Relaxed surfaces of TiTeSe (P3m1)

Miller indices refer to the conventional cell with roughly a = 3.6 Å, c = 6.4 Å. A slab's termination, or an adsorbate's site, needn't be the most stable one. Unless it was free, the lattice is the bulk crystal's, which may come from another functional.

A (0001) slab (2 Se, 2 Te and 2 Ti atoms), relaxed in r2SCAN+rVV10 with the first 2 atoms held:
6
Lattice="3.6543 0 0 -1.8271 3.1647 0 0 0 24.3495" pbc="T T F"
Te 0 2.11 10.569
Se 1.827 1.055 13.781
Se 1.827 1.055 7.351
Ti 0 0 8.749
Ti 0 0 15.178
Te 0 2.11 17.002
